Relaxed structures from a DFT study of Mo(CO)6 adsorbed on fluorinated monoclinic ZrO2(-111), with 18.0 F per nm²

They can include metastable forms and reference structures, such as a clean host or a free molecule. Learned potentials proposed many of the starting structures, and made any amorphous part.

A slab (C6F48MoO54Zr36), relaxed in r2SCAN+rVV10 with the first 48 atoms held:
145
Lattice="11.9703 0 0 -4.9808 11.1149 0 0 0 32" pbc="T T F"
F 9.416 1.998 5.005
F 3.769 5.708 5.004
F -1.879 9.416 5
F 6.556 1.361 5.582
F 0.907 5.067 5.582
F 7.224 8.771 5.582
F 2.499 2.95 5.812
F 8.819 6.657 5.812
F 3.168 10.36 5.813
F -0.054 2.424 5.918
F 6.268 6.127 5.92
F 0.618 9.832 5.919
F 1.662 0.015 6.116
F 7.983 3.722 6.116
F 2.332 7.427 6.116
F 10.669 0.321 6.457
F 5.018 4.027 6.457
F -0.633 7.733 6.457
Zr 9.733 2.516 6.792
Zr 4.082 6.221 6.792
Zr -1.568 9.925 6.79
O 4.276 0.652 6.855
O -1.375 4.358 6.854
O 4.945 8.062 6.856
Zr 6.382 0.217 7.083
Zr 0.731 3.923 7.081
Zr 7.05 7.628 7.082
Zr 3.832 2.529 7.253
Zr -1.818 6.235 7.253
Zr 4.502 9.94 7.253
F 8.421 0.907 7.529
F 2.77 4.612 7.528
F -2.88 8.319 7.529
Zr 0.495 0.382 7.725
Zr 6.815 4.087 7.724
Zr 1.165 7.793 7.724
F 1.828 2.098 7.913
F 8.149 5.802 7.914
F 2.499 9.507 7.915
O 5.924 2.207 7.965
O 0.273 5.912 7.965
O 6.593 9.617 7.966
O -0.662 2.122 8.224
O 5.658 5.827 8.225
O 0.008 9.533 8.225
O 8.57 3.279 8.473
O 2.92 6.984 8.473
O -2.73 10.69 8.473
O 3.85 2.961 9.201
O -1.797 6.673 9.194
O 4.521 10.373 9.211
O 6.665 0.249 9.537
O 1.007 3.946 9.516
O 7.322 7.653 9.514
O 0.221 0.289 9.843
O 6.549 3.991 9.841
O 0.894 7.701 9.841
Zr 5.541 2.031 10.149
Zr -0.088 5.723 10.123
Zr 6.225 9.432 10.145
O 4.246 0.465 10.306
Zr -0.28 2.366 10.335
O -1.405 4.168 10.296
Zr 6.034 6.066 10.327
O 4.924 7.871 10.328
Zr 0.391 9.783 10.343
Zr 8.614 3.544 10.528
O 4.065 5.443 10.536
Zr 2.953 7.238 10.54
Zr -2.693 10.949 10.545
O 9.718 1.735 10.567
O -1.569 9.147 10.575
Zr -2.874 7.587 10.741
Zr 8.437 0.162 10.768
Zr 2.788 3.88 10.765
O 1.783 1.905 11.029
O 8.096 5.612 11.03
O 2.456 9.313 11.038
O 7.321 1.96 11.401
O 1.663 5.66 11.373
O -3.972 9.367 11.364
O 4.5 2.959 11.698
O -1.182 6.624 11.672
O 5.146 10.328 11.727
O -0.249 2.659 12.39
O 6.041 6.261 12.401
O 0.45 10.105 12.404
O 3.304 7.446 12.638
O 2.646 0.075 12.669
O 8.951 3.776 12.653
F 0.173 0.117 12.948
O 2.387 3.698 12.91
O -3.25 7.388 12.888
F 0.812 7.543 12.946
O 3.087 11.084 12.95
Zr 1.497 1.827 13.126
Zr 7.813 5.524 13.137
Zr 2.179 9.211 13.136
F 6.488 3.768 13.197
F -0.114 4.991 13.348
F 6.274 8.641 13.349
F 5.534 1.382 13.464
Zr -1.178 7.065 13.618
Zr 7.691 1.975 13.657
Zr 4.427 3.387 13.719
Zr 5.213 10.757 13.699
Zr 1.928 5.717 13.775
Zr -3.651 9.382 13.781
O 9.754 1.546 13.906
O -1.531 8.964 13.936
O 4.003 5.3 14.021
Zr -1.406 3.406 14.114
Zr 4.904 7.093 14.09
Zr -0.725 10.831 14.123
F 4.017 9.18 14.321
F 3.231 1.843 14.439
F -2.363 5.557 14.423
F 0.322 2.162 14.75
F 6.687 5.971 14.761
F 1.065 9.664 14.759
F 2.657 7.25 14.943
F 8.453 3.402 14.974
F 6.701 10.266 15.019
F -2.809 10.802 15.014
F 0.168 6.647 15.05
F 7.256 1.072 15.27
F 1.769 4.552 15.274
F 8.261 8.189 15.272
F 5.381 3.186 15.372
F 4.572 0.173 15.934
F -1.065 3.896 15.904
F 5.159 7.595 15.905
O 4.497 10.973 16.077
C 3.846 10.654 16.985
O 0.433 8.565 17.28
C 1.3 9.168 17.706
O 6.124 1.815 18.147
C 6.708 0.857 18.325
Mo 2.809 10.235 18.636
C 3.869 8.482 18.87
O 4.451 7.51 18.99
C 9.215 0.151 19.694
O 10.006 0.719 20.287
C 1.814 9.92 20.436
O 1.287 9.767 21.433

A slab (C6F48MoO54Zr36), relaxed in r2SCAN+rVV10 with the first 48 atoms held:
145
Lattice="11.9703 0 0 -4.9808 11.1149 0 0 0 32" pbc="T T F"
F 9.416 1.998 5.005
F 3.769 5.708 5.004
F -1.879 9.416 5
F 6.556 1.361 5.582
F 0.907 5.067 5.582
F 7.224 8.771 5.582
F 2.499 2.95 5.812
F 8.819 6.657 5.812
F 3.168 10.36 5.813
F -0.054 2.424 5.918
F 6.268 6.127 5.92
F 0.618 9.832 5.919
F 1.662 0.015 6.116
F 7.983 3.722 6.116
F 2.332 7.427 6.116
F 10.669 0.321 6.457
F 5.018 4.027 6.457
F -0.633 7.733 6.457
Zr 9.733 2.516 6.792
Zr 4.082 6.221 6.792
Zr -1.568 9.925 6.79
O 4.276 0.652 6.855
O -1.375 4.358 6.854
O 4.945 8.062 6.856
Zr 6.382 0.217 7.083
Zr 0.731 3.923 7.081
Zr 7.05 7.628 7.082
Zr 3.832 2.529 7.253
Zr -1.818 6.235 7.253
Zr 4.502 9.94 7.253
F 8.421 0.907 7.529
F 2.77 4.612 7.528
F -2.88 8.319 7.529
Zr 0.495 0.382 7.725
Zr 6.815 4.087 7.724
Zr 1.165 7.793 7.724
F 1.828 2.098 7.913
F 8.149 5.802 7.914
F 2.499 9.507 7.915
O 5.924 2.207 7.965
O 0.273 5.912 7.965
O 6.593 9.617 7.966
O -0.662 2.122 8.224
O 5.658 5.827 8.225
O 0.008 9.533 8.225
O 8.57 3.279 8.473
O 2.92 6.984 8.473
O -2.73 10.69 8.473
O 3.853 2.962 9.197
O -1.799 6.674 9.194
O 4.523 10.375 9.212
O 6.665 0.245 9.53
O 1.004 3.943 9.506
O 7.321 7.658 9.517
O 0.222 0.289 9.842
O 6.546 3.99 9.84
O 0.894 7.701 9.839
Zr 5.556 2.021 10.131
Zr -0.093 5.724 10.122
Zr 6.221 9.435 10.147
O 4.25 0.464 10.307
Zr -0.283 2.363 10.334
O -1.402 4.167 10.296
Zr 6.036 6.069 10.332
O 4.921 7.872 10.326
Zr 0.39 9.777 10.338
Zr 8.611 3.545 10.537
Zr 2.954 7.237 10.54
Zr -2.693 10.951 10.544
O 9.723 1.737 10.568
O 4.069 5.439 10.55
O -1.575 9.149 10.566
Zr 2.772 3.882 10.745
Zr -2.877 7.59 10.743
Zr 8.436 0.172 10.778
O 1.782 1.908 11.03
O 8.095 5.617 11.026
O 2.46 9.31 11.034
O 7.327 1.957 11.39
O 1.662 5.658 11.358
O -3.973 9.372 11.371
O 4.479 2.944 11.677
O -1.175 6.631 11.675
O 5.143 10.338 11.735
O -0.244 2.652 12.395
O 6.056 6.307 12.403
O 0.432 10.055 12.398
O 8.984 3.804 12.647
O 2.657 0.084 12.666
O 3.306 7.436 12.653
F 0.173 0.128 12.947
O 2.4 3.704 12.898
O -3.243 7.393 12.889
O 3.07 11.092 12.94
F 6.499 3.803 12.984
F 0.834 7.519 12.96
Zr 1.51 1.831 13.136
Zr 7.827 5.53 13.14
Zr 2.183 9.216 13.125
F 5.533 1.312 13.358
F -0.099 4.99 13.353
F 6.262 8.659 13.357
Zr 4.479 3.377 13.636
Zr -1.161 7.063 13.621
Zr 7.607 1.986 13.73
Zr 5.198 10.775 13.704
Zr 1.947 5.698 13.787
Zr -3.665 9.386 13.783
O 9.705 1.557 13.935
O 4.043 5.259 14.035
O -1.548 8.955 13.962
Zr -1.414 3.398 14.087
Zr 4.911 7.088 14.093
Zr -0.727 10.81 14.111
F 4.005 9.194 14.334
F 3.285 1.877 14.434
F -2.353 5.569 14.431
F 0.327 2.156 14.749
F 6.672 5.912 14.759
F 1.052 9.623 14.751
F 8.393 3.443 14.956
F 2.723 7.184 14.981
F 6.7 10.289 15.015
F -2.811 10.828 15
F 5.756 3.021 15.103
F 0.187 6.643 15.058
F 7.293 0.921 15.267
F 1.774 4.531 15.28
F 8.22 8.192 15.27
F 4.597 0.193 15.909
F -1.104 3.864 15.892
F 5.221 7.624 15.89
O 4.552 10.967 16.134
C 3.901 10.66 17.043
O 0.502 8.569 17.305
C 1.357 9.178 17.745
O 6.17 1.828 18.113
C 6.749 0.874 18.33
Mo 2.844 10.261 18.692
C 3.912 8.517 18.952
O 4.501 7.55 19.077
C 9.228 0.197 19.759
O 10.005 0.778 20.358
C 1.82 9.966 20.476
O 1.275 9.824 21.465

A slab (C6F48MoO54Zr36), relaxed in r2SCAN+rVV10 with the first 48 atoms held:
145
Lattice="11.9703 0 0 -4.9808 11.1149 0 0 0 32" pbc="T T F"
F 9.416 1.998 5.005
F 3.769 5.708 5.004
F -1.879 9.416 5
F 6.556 1.361 5.582
F 0.907 5.067 5.582
F 7.224 8.771 5.582
F 2.499 2.95 5.812
F 8.819 6.657 5.812
F 3.168 10.36 5.813
F -0.054 2.424 5.918
F 6.268 6.127 5.92
F 0.618 9.832 5.919
F 1.662 0.015 6.116
F 7.983 3.722 6.116
F 2.332 7.427 6.116
F 10.669 0.321 6.457
F 5.018 4.027 6.457
F -0.633 7.733 6.457
Zr 9.733 2.516 6.792
Zr 4.082 6.221 6.792
Zr -1.568 9.925 6.79
O 4.276 0.652 6.855
O -1.375 4.358 6.854
O 4.945 8.062 6.856
Zr 6.382 0.217 7.083
Zr 0.731 3.923 7.081
Zr 7.05 7.628 7.082
Zr 3.832 2.529 7.253
Zr -1.818 6.235 7.253
Zr 4.502 9.94 7.253
F 8.421 0.907 7.529
F 2.77 4.612 7.528
F -2.88 8.319 7.529
Zr 0.495 0.382 7.725
Zr 6.815 4.087 7.724
Zr 1.165 7.793 7.724
F 1.828 2.098 7.913
F 8.149 5.802 7.914
F 2.499 9.507 7.915
O 5.924 2.207 7.965
O 0.273 5.912 7.965
O 6.593 9.617 7.966
O -0.662 2.122 8.224
O 5.658 5.827 8.225
O 0.008 9.533 8.225
O 8.57 3.279 8.473
O 2.92 6.984 8.473
O -2.73 10.69 8.473
O 3.852 2.962 9.21
O -1.8 6.667 9.201
O 4.523 10.378 9.194
O 6.653 0.243 9.514
O 1.015 3.954 9.537
O 7.327 7.651 9.517
O 0.224 0.291 9.841
O 6.541 3.994 9.843
O 0.899 7.696 9.841
Zr 5.556 2.022 10.144
Zr -0.109 5.737 10.148
Zr 6.232 9.428 10.124
O 4.255 0.461 10.328
Zr -0.278 2.373 10.344
O -1.404 4.17 10.306
Zr 6.04 6.07 10.335
O 4.915 7.873 10.296
Zr 0.383 9.771 10.328
Zr 8.608 3.539 10.546
Zr 2.964 7.25 10.528
O -1.585 9.148 10.537
Zr -2.697 10.944 10.54
O 9.732 1.738 10.575
O 4.067 5.44 10.568
Zr 8.427 0.177 10.741
Zr 2.786 3.867 10.768
Zr -2.862 7.585 10.765
O 1.786 1.904 11.038
O 8.104 5.61 11.029
O 2.446 9.318 11.03
O 7.329 1.956 11.364
O 1.671 5.666 11.4
O -3.986 9.365 11.373
O 4.476 2.917 11.727
O -1.15 6.664 11.699
O 5.139 10.329 11.673
O -0.219 2.696 12.404
O 6.072 6.365 12.39
O 0.391 9.966 12.402
O 2.636 0.039 12.639
O 8.966 3.779 12.669
O 3.301 7.482 12.653
F 0.143 0.133 12.947
O 2.418 3.674 12.948
F 6.493 3.823 12.946
O -3.263 7.403 12.911
O 3.07 11.093 12.887
Zr 1.51 1.802 13.137
Zr 7.817 5.532 13.127
Zr 2.162 9.23 13.137
F 0.838 7.473 13.198
F 5.604 1.231 13.349
F 6.206 8.697 13.349
F -0.116 5.087 13.464
Zr 5.142 10.77 13.619
Zr 4.544 3.348 13.698
Zr 2.041 5.679 13.655
Zr -1.223 7.092 13.719
Zr 7.65 1.972 13.78
Zr -3.722 9.422 13.775
O 9.77 1.554 13.934
O 4.104 5.252 13.9
O -1.648 9.005 14.021
Zr -1.394 3.421 14.124
Zr 4.914 7.112 14.113
Zr -0.747 10.799 14.092
F 3.347 1.773 14.325
F -2.419 5.548 14.439
F 3.957 9.261 14.423
F 6.641 5.866 14.75
F 0.395 2.252 14.76
F 1.036 9.677 14.762
F -2.992 10.954 14.944
F 6.034 2.856 15.017
F 8.493 3.392 15.014
F 2.805 7.104 14.975
F 6.487 10.353 15.051
F 7.592 0.779 15.271
F 1.607 4.774 15.268
F 8.088 8.257 15.274
F -0.269 6.891 15.372
F 4.488 0.183 15.907
F -1.078 3.874 15.935
F 5.256 7.6 15.904
O 3.841 3.578 16.073
C 3.198 3.273 16.992
O -0.161 1.137 17.299
C 0.689 1.76 17.73
O 0.456 5.528 18.133
C 1.058 4.582 18.319
Mo 2.173 2.869 18.653
C 3.272 1.145 18.916
O 3.878 0.191 19.053
C 3.577 3.95 19.689
O 4.357 4.548 20.267
C 1.184 2.56 20.458
O 0.66 2.409 21.457

A slab (C6F48MoO54Zr36), relaxed in r2SCAN+rVV10 with the first 48 atoms held:
145
Lattice="11.9703 0 0 -4.9808 11.1149 0 0 0 32" pbc="T T F"
F 9.416 1.998 5.005
F 3.769 5.708 5.004
F -1.879 9.416 5
F 6.556 1.361 5.582
F 0.907 5.067 5.582
F 7.224 8.771 5.582
F 2.499 2.95 5.812
F 8.819 6.657 5.812
F 3.168 10.36 5.813
F -0.054 2.424 5.918
F 6.268 6.127 5.92
F 0.618 9.832 5.919
F 1.662 0.015 6.116
F 7.983 3.722 6.116
F 2.332 7.427 6.116
F 10.669 0.321 6.457
F 5.018 4.027 6.457
F -0.633 7.733 6.457
Zr 9.733 2.516 6.792
Zr 4.082 6.221 6.792
Zr -1.568 9.925 6.79
O 4.276 0.652 6.855
O -1.375 4.358 6.854
O 4.945 8.062 6.856
Zr 6.382 0.217 7.083
Zr 0.731 3.923 7.081
Zr 7.05 7.628 7.082
Zr 3.832 2.529 7.253
Zr -1.818 6.235 7.253
Zr 4.502 9.94 7.253
F 8.421 0.907 7.529
F 2.77 4.612 7.528
F -2.88 8.319 7.529
Zr 0.495 0.382 7.725
Zr 6.815 4.087 7.724
Zr 1.165 7.793 7.724
F 1.828 2.098 7.913
F 8.149 5.802 7.914
F 2.499 9.507 7.915
O 5.924 2.207 7.965
O 0.273 5.912 7.965
O 6.593 9.617 7.966
O -0.662 2.122 8.224
O 5.658 5.827 8.225
O 0.008 9.533 8.225
O 8.57 3.279 8.473
O 2.92 6.984 8.473
O -2.73 10.69 8.473
O 3.85 2.962 9.201
O -1.795 6.673 9.194
O 4.521 10.373 9.208
O 6.662 0.248 9.533
O 1.009 3.948 9.518
O 7.323 7.653 9.511
O 0.222 0.288 9.842
O 6.547 3.99 9.841
O 0.894 7.7 9.841
Zr 5.543 2.03 10.146
Zr -0.087 5.724 10.125
Zr 6.226 9.43 10.138
O 4.247 0.463 10.311
Zr -0.282 2.366 10.333
O -1.405 4.169 10.29
Zr 6.033 6.067 10.328
O 4.924 7.871 10.321
Zr 0.392 9.78 10.348
Zr 8.613 3.544 10.529
O 4.065 5.445 10.543
Zr 2.953 7.246 10.544
Zr -2.692 10.948 10.544
O 9.718 1.735 10.568
O -1.57 9.146 10.577
Zr -2.874 7.583 10.739
Zr 8.431 0.162 10.763
Zr 2.787 3.883 10.764
O 1.784 1.904 11.029
O 8.092 5.614 11.026
O 2.451 9.314 11.042
O 7.321 1.959 11.397
O 1.667 5.665 11.378
O -3.974 9.364 11.364
O 4.495 2.956 11.697
O -1.179 6.622 11.674
O 5.143 10.326 11.716
O -0.242 2.675 12.385
O 6.04 6.269 12.402
O 0.451 10.1 12.411
O 8.958 3.792 12.649
O 3.319 7.474 12.646
O 2.639 0.07 12.669
F 0.167 0.125 12.927
O 2.388 3.7 12.91
O -3.25 7.384 12.883
O 3.086 11.08 12.934
F 0.82 7.534 12.953
Zr 1.5 1.827 13.123
Zr 7.81 5.527 13.137
F 6.491 3.767 13.16
Zr 2.177 9.217 13.159
F 6.255 8.646 13.338
F -0.112 4.997 13.362
F 5.535 1.369 13.455
Zr -1.177 7.064 13.621
Zr 7.671 1.965 13.673
Zr 4.437 3.386 13.707
Zr 5.205 10.761 13.675
Zr 1.934 5.713 13.779
Zr -3.655 9.383 13.76
O 9.746 1.552 13.865
O -1.544 8.961 13.932
O 4.007 5.295 14.023
Zr -1.414 3.406 14.092
Zr 4.903 7.1 14.1
Zr -0.729 10.824 14.13
F 3.237 1.847 14.428
F -2.361 5.554 14.431
F 4.008 9.226 14.379
F 0.298 2.131 14.733
F 6.679 5.952 14.761
F 1.027 9.62 14.772
F 2.677 7.237 14.947
F 8.437 3.391 14.97
F 6.706 10.265 14.995
F -2.819 10.801 15.013
F 0.16 6.663 15.066
F 7.295 0.995 15.254
F 5.445 3.156 15.332
F 1.749 4.548 15.274
F 8.242 8.19 15.253
F 4.56 0.184 15.929
F -1.089 3.83 15.911
F 5.194 7.605 15.904
O 9.609 0.043 16.143
C 10.252 0.31 17.07
O 1.84 1.991 17.122
C 0.943 1.525 17.645
O 7.716 8.92 18.237
C 7.238 9.937 18.419
Mo 11.35 0.672 18.698
C 10.486 2.538 18.888
O 10.001 3.563 18.977
C 4.878 10.95 19.837
C 0.489 0.949 20.437
O 4.053 10.485 20.471
O 1.086 1.084 21.396
